Relaxed structures: Fm-3m LuN(100) on P63/mmc MoSe2(0001)

5 cells of LuN(100) on 6 of MoSe2(0001), with [011] along [11-20]; the film is strained by +3.1% and −0.7% in the plane and −0.2% along its normal. The learned potential PET-MAD placed the film on the substrate, for up to three pairs of terminations. DFT then relaxed up to 6 Å on each side of the interface, with the rest of the substrate held and the rest of the film rigid, and the same atoms of each slab alone.

The interface (50 Lu, 24 Mo, 50 N and 48 Se atoms), relaxed in r2SCAN+rVV10:
172
Lattice="3.31 0 0 0 17.1991 0 0 0 60.48" pbc="T T F"
Se 1.66 0.955 6.694
Se 0.005 3.822 6.694
Se 1.66 6.688 6.694
Se 0.005 9.555 6.694
Se 1.66 12.421 6.694
Se 0.005 15.288 6.694
Mo 0.003 1.91 8.349
Mo 1.658 4.777 8.349
Mo 0.003 7.643 8.349
Mo 1.658 10.51 8.349
Mo 0.003 13.376 8.349
Mo 1.658 16.243 8.349
Se 1.657 0.954 9.998
Se 0.002 3.82 9.998
Se 1.657 6.687 9.998
Se 0.002 9.553 9.998
Se 1.657 12.42 9.998
Se 0.002 15.286 9.998
Se 0 1.911 13.283
Se 1.655 4.777 13.283
Se 0 7.644 13.283
Se 1.655 10.511 13.283
Se 0 13.377 13.283
Se 1.655 16.244 13.283
Mo 1.655 0.956 14.942
Mo 0 3.822 14.942
Mo 1.655 6.689 14.942
Mo 0 9.555 14.942
Mo 1.655 12.422 14.942
Mo 0 15.288 14.942
Se 0 1.911 16.601
Se 1.655 4.777 16.601
Se 0 7.644 16.601
Se 1.655 10.511 16.601
Se 0 13.377 16.601
Se 1.655 16.244 16.601
Se 1.655 0.956 19.845
Se 0 3.822 19.845
Se 1.655 6.689 19.845
Se 0 9.555 19.845
Se 1.655 12.422 19.845
Se 0 15.288 19.845
Mo 0 1.911 21.505
Mo 1.655 4.777 21.505
Mo 0 7.644 21.505
Mo 1.655 10.511 21.505
Mo 0 13.377 21.505
Mo 1.655 16.244 21.505
Se 1.655 0.956 23.164
Se 0 3.822 23.164
Se 1.655 6.689 23.164
Se 0 9.555 23.164
Se 1.655 12.422 23.164
Se 0 15.288 23.164
Se 1.654 4.779 26.301
Se 3.289 7.678 26.337
Se 3.289 1.881 26.37
Se 1.655 10.537 26.435
Se 3.295 13.377 26.489
Se 1.652 16.22 26.46
Mo 0 3.835 27.963
Mo 1.632 6.682 27.965
Mo 1.632 0.977 28.057
Mo 0.001 9.535 28.061
Mo 1.639 12.41 28.139
Mo 3.309 15.297 28.136
Se 1.663 4.782 29.622
Se 3.28 1.981 29.69
Se 3.28 7.58 29.657
Se 1.661 10.452 29.75
Se 3.291 13.378 29.797
Se 1.658 16.302 29.77
N 0.797 1.255 32.821
Lu 2.44 2.979 32.768
N 0.751 4.705 32.813
Lu 2.44 6.429 32.766
N 0.796 8.156 32.815
Lu 2.417 9.874 32.768
N 0.768 11.593 32.822
Lu 2.441 13.308 32.776
N 0.77 15.021 32.826
Lu 2.42 16.739 32.774
N 2.433 2.985 35.049
N 2.433 6.427 35.047
Lu 0.776 1.263 35.067
Lu 0.778 4.705 35.062
Lu 0.777 8.149 35.064
N 2.429 9.867 35.057
Lu 0.774 11.586 35.069
N 2.432 13.306 35.063
Lu 0.776 15.024 35.071
N 2.43 16.744 35.061
N 0.776 1.266 37.406
Lu 2.431 2.986 37.406
N 0.776 4.706 37.406
Lu 2.431 6.426 37.406
N 0.776 8.146 37.406
Lu 2.431 9.866 37.406
N 0.776 11.585 37.406
Lu 2.431 13.305 37.406
N 0.776 15.025 37.406
Lu 2.431 16.745 37.406
Lu 0.776 1.266 39.759
N 2.431 2.986 39.759
Lu 0.776 4.706 39.759
N 2.431 6.426 39.759
Lu 0.776 8.146 39.759
N 2.431 9.866 39.759
Lu 0.776 11.585 39.759
N 2.431 13.305 39.759
Lu 0.776 15.025 39.759
N 2.431 16.745 39.759
N 0.776 1.266 42.112
Lu 2.431 2.986 42.112
N 0.776 4.706 42.112
Lu 2.431 6.426 42.112
N 0.776 8.146 42.112
Lu 2.431 9.866 42.112
N 0.776 11.585 42.112
Lu 2.431 13.305 42.112
N 0.776 15.025 42.112
Lu 2.431 16.745 42.112
Lu 0.776 1.266 44.465
N 2.431 2.986 44.465
Lu 0.776 4.706 44.465
N 2.431 6.426 44.465
Lu 0.776 8.146 44.465
N 2.431 9.866 44.465
Lu 0.776 11.585 44.465
N 2.431 13.305 44.465
Lu 0.776 15.025 44.465
N 2.431 16.745 44.465
N 0.776 1.266 46.819
Lu 2.431 2.986 46.819
N 0.776 4.706 46.819
Lu 2.431 6.426 46.819
N 0.776 8.146 46.819
Lu 2.431 9.866 46.819
N 0.776 11.585 46.819
Lu 2.431 13.305 46.819
N 0.776 15.025 46.819
Lu 2.431 16.745 46.819
Lu 0.776 1.266 49.172
N 2.431 2.986 49.172
Lu 0.776 4.706 49.172
N 2.431 6.426 49.172
Lu 0.776 8.146 49.172
N 2.431 9.866 49.172
Lu 0.776 11.585 49.172
N 2.431 13.305 49.172
Lu 0.776 15.025 49.172
N 2.431 16.745 49.172
N 0.775 1.268 51.523
Lu 2.433 2.986 51.503
N 0.775 4.708 51.523
Lu 2.433 6.425 51.503
N 0.775 8.148 51.523
Lu 2.433 9.865 51.503
N 0.775 11.588 51.523
Lu 2.433 13.305 51.503
N 0.775 15.027 51.523
Lu 2.433 16.745 51.503
Lu 0.777 1.266 53.79
N 2.431 2.986 53.794
Lu 0.777 4.706 53.79
N 2.431 6.426 53.794
Lu 0.777 8.146 53.79
N 2.431 9.866 53.794
Lu 0.777 11.586 53.79
N 2.431 13.305 53.794
Lu 0.777 15.026 53.79
N 2.431 16.745 53.794

The strained slab of Fm-3m LuN(100) alone (50 Lu and 50 N atoms), relaxed in r2SCAN+rVV10:
100
Lattice="3.31 0 0 0 17.1991 0 0 0 34.56" pbc="T T F"
N 0.766 1.265 6.801
Lu 2.421 2.985 6.778
N 0.767 4.705 6.801
Lu 2.422 6.425 6.778
N 0.766 8.145 6.801
Lu 2.422 9.864 6.778
N 0.766 11.585 6.801
Lu 2.422 13.304 6.778
N 0.766 15.024 6.801
Lu 2.422 16.744 6.778
N 2.422 2.986 9.049
N 2.422 6.426 9.049
N 2.422 9.866 9.049
N 2.422 13.305 9.049
N 2.422 16.745 9.049
Lu 0.766 1.264 9.057
Lu 0.766 4.704 9.057
Lu 0.766 8.143 9.057
Lu 0.767 11.583 9.057
Lu 0.767 15.023 9.057
N 0.766 1.265 11.398
Lu 2.421 2.985 11.398
N 0.766 4.705 11.398
Lu 2.421 6.425 11.398
N 0.766 8.145 11.398
Lu 2.421 9.864 11.398
N 0.766 11.584 11.398
Lu 2.421 13.304 11.398
N 0.766 15.024 11.398
Lu 2.421 16.744 11.398
Lu 0.766 1.265 13.751
N 2.421 2.985 13.751
Lu 0.766 4.705 13.751
N 2.421 6.425 13.751
Lu 0.766 8.145 13.751
N 2.421 9.864 13.751
Lu 0.766 11.584 13.751
N 2.421 13.304 13.751
Lu 0.766 15.024 13.751
N 2.421 16.744 13.751
N 0.766 1.265 16.104
Lu 2.421 2.985 16.104
N 0.766 4.705 16.104
Lu 2.421 6.425 16.104
N 0.766 8.145 16.104
Lu 2.421 9.864 16.104
N 0.766 11.584 16.104
Lu 2.421 13.304 16.104
N 0.766 15.024 16.104
Lu 2.421 16.744 16.104
Lu 0.766 1.265 18.457
N 2.421 2.985 18.457
Lu 0.766 4.705 18.457
N 2.421 6.425 18.457
Lu 0.766 8.145 18.457
N 2.421 9.864 18.457
Lu 0.766 11.584 18.457
N 2.421 13.304 18.457
Lu 0.766 15.024 18.457
N 2.421 16.744 18.457
N 0.766 1.265 20.811
Lu 2.421 2.985 20.811
N 0.766 4.705 20.811
Lu 2.421 6.425 20.811
N 0.766 8.145 20.811
Lu 2.421 9.864 20.811
N 0.766 11.584 20.811
Lu 2.421 13.304 20.811
N 0.766 15.024 20.811
Lu 2.421 16.744 20.811
Lu 0.766 1.265 23.164
N 2.421 2.985 23.164
Lu 0.766 4.705 23.164
N 2.421 6.425 23.164
Lu 0.766 8.145 23.164
N 2.421 9.864 23.164
Lu 0.766 11.584 23.164
N 2.421 13.304 23.164
Lu 0.766 15.024 23.164
N 2.421 16.744 23.164
N 0.766 1.267 25.515
Lu 2.424 2.984 25.495
N 0.766 4.707 25.515
Lu 2.424 6.424 25.495
N 0.766 8.147 25.515
Lu 2.424 9.864 25.495
N 0.766 11.586 25.515
Lu 2.424 13.304 25.495
N 0.766 15.026 25.515
Lu 2.424 16.744 25.495
Lu 0.768 1.265 27.782
N 2.422 2.985 27.786
Lu 0.768 4.705 27.782
N 2.422 6.425 27.786
Lu 0.768 8.145 27.782
N 2.422 9.864 27.786
Lu 0.768 11.585 27.782
N 2.422 13.304 27.786
Lu 0.768 15.024 27.782
N 2.422 16.744 27.786
